Relaxed structures: ZrBr2I2

In ZrBr2I2, a fraction x of the Br atoms was replaced by Cl. Every composition used one cell of 10 atoms with 4 of these sites, and the atoms and the lattice relaxed.

ZrBr2I2 (C2/c), relaxed in rev-vdW-DF2 (Quantum ESPRESSO):
{"group": "C2/c", "cell": {"a": 13.09, "b": 7.959, "c": 6.98, "beta": 90.4}, "sites": [["Br", "8f", 0.1243, 0.3698, 0.3993], ["I", "8f", 0.1244, 0.1212, 0.9156], ["Zr", "4e", 0, 0.1695, 0.25]]}

ZrBr2I2 (C2/c), relaxed in r2SCAN+D3(BJ) (VASP):
{"group": "C2/c", "cell": {"a": 13.151, "b": 7.983, "c": 7.014, "beta": 90.48}, "sites": [["Br", "8f", 0.1229, 0.3683, 0.3966], ["I", "8f", 0.1236, 0.1201, 0.9181], ["Zr", "4e", 0, 0.1685, 0.25]]}

Zr2Br3ClI4 (P1), relaxed in rev-vdW-DF2 (Quantum ESPRESSO):
10
Lattice="6.5235 -3.9643 0.041 6.5127 3.9461 0.0081 -0.0542 -0.0291 6.9656" pbc="T T T"
I 11.402 -0.958 0.64
Br 4.927 -1.008 0.751
Zr 6.536 -2.607 1.802
Cl 8.073 -1.126 2.785
I 1.605 -0.986 2.893
I 11.382 0.942 4.123
Br 4.844 1.006 4.184
Zr 6.47 2.583 5.236
Br 8.081 0.979 6.277
I 1.59 0.939 6.383

Zr2Br3ClI4 (P1), relaxed in r2SCAN+D3(BJ) (VASP):
10
Lattice="6.5547 -3.9759 0.0393 6.5445 3.9587 0.0067 -0.0562 -0.0287 7.0009" pbc="T T T"
I 11.467 -0.952 0.623
Br 4.968 -1.02 0.776
Zr 6.565 -2.623 1.807
Cl 8.092 -1.144 2.776
I 1.602 -0.978 2.925
I 11.45 0.939 4.126
Br 4.885 1.021 4.223
Zr 6.5 2.6 5.261
Br 8.1 0.994 6.285
I 1.587 0.933 6.432

ZrBrClI2 (C2), relaxed in rev-vdW-DF2 (Quantum ESPRESSO):
{"group": "C2", "cell": {"a": 12.99, "b": 7.853, "c": 6.948, "beta": 90.05}, "sites": [["Br", "4c", 0.1249, 0.6281, 0.3498], ["Cl", "4c", 0.1181, 0.3651, 0.8595], ["I", "4c", 0.1255, 0.8796, 0.8372], ["I", "4c", 0.1257, 0.1244, 0.3363], ["Zr", "2a", 0, 0.1757, 0], ["Zr", "2b", 0, 0.8299, 0.5]]}

ZrBrClI2 (C2), relaxed in r2SCAN+D3(BJ) (VASP):
{"group": "C2", "cell": {"a": 13.056, "b": 7.876, "c": 6.983, "beta": 90.05}, "sites": [["Br", "4c", 0.1233, 0.6294, 0.3526], ["Cl", "4c", 0.1166, 0.3636, 0.8624], ["I", "4c", 0.1248, 0.8808, 0.8347], ["I", "4c", 0.1249, 0.1234, 0.3341], ["Zr", "2a", 0, 0.1746, 0], ["Zr", "2b", 0, 0.8311, 0.5]]}

Zr2BrCl3I4 (P1), relaxed in rev-vdW-DF2 (Quantum ESPRESSO):
10
Lattice="6.4694 -3.9028 0.0855 6.4578 3.8833 0.0323 -0.017 -0.047 6.9346" pbc="T T T"
I 11.283 -0.966 0.714
Cl 4.951 -1.046 0.837
Zr 6.473 -2.543 1.819
Cl 8.013 -1.07 2.806
I 1.616 -0.98 2.865
I 4.836 -2.932 4.155
Cl 4.869 1.034 4.215
Zr 6.412 2.498 5.211
I 1.627 0.893 6.344
Br 8.014 0.896 6.262

Zr2BrCl3I4 (P1), relaxed in r2SCAN+D3(BJ) (VASP):
10
Lattice="6.4994 -3.909 0.0935 6.4943 3.9002 0.031 -0.0138 -0.0552 6.9722" pbc="T T T"
I 11.346 -0.945 0.705
Cl 5.001 -1.054 0.876
Zr 6.508 -2.557 1.839
Cl 8.04 -1.086 2.809
I 1.612 -0.983 2.895
I 4.874 -2.943 4.172
Cl 4.912 1.059 4.253
Zr 6.449 2.515 5.239
Br 8.031 0.899 6.269
I 1.632 0.876 6.395

ZrCl2I2 (C2/c), relaxed in HSE06+D3 (VASP):
{"group": "C2/c", "cell": {"a": 13.333, "b": 7.899, "c": 7.039, "beta": 90.09}, "sites": [["Cl", "8f", 0.1146, 0.3593, 0.1182], ["I", "8f", 0.1216, 0.1188, 0.5817], ["Zr", "4e", 0, 0.1717, 0.25]]}

ZrCl2I2 (C2/c), relaxed in rev-vdW-DF2 (Quantum ESPRESSO):
{"group": "C2/c", "cell": {"a": 12.883, "b": 7.709, "c": 6.916, "beta": 90.88}, "sites": [["Cl", "8f", 0.1186, 0.3692, 0.1097], ["I", "8f", 0.127, 0.124, 0.5906], ["Zr", "4e", 0, 0.1771, 0.25]]}

ZrCl2I2 (C2/c), relaxed in r2SCAN+D3(BJ) (VASP):
{"group": "C2/c", "cell": {"a": 12.955, "b": 7.73, "c": 6.953, "beta": 90.98}, "sites": [["Cl", "8f", 0.1168, 0.3677, 0.113], ["I", "8f", 0.1263, 0.123, 0.5886], ["Zr", "4e", 0, 0.1758, 0.25]]}
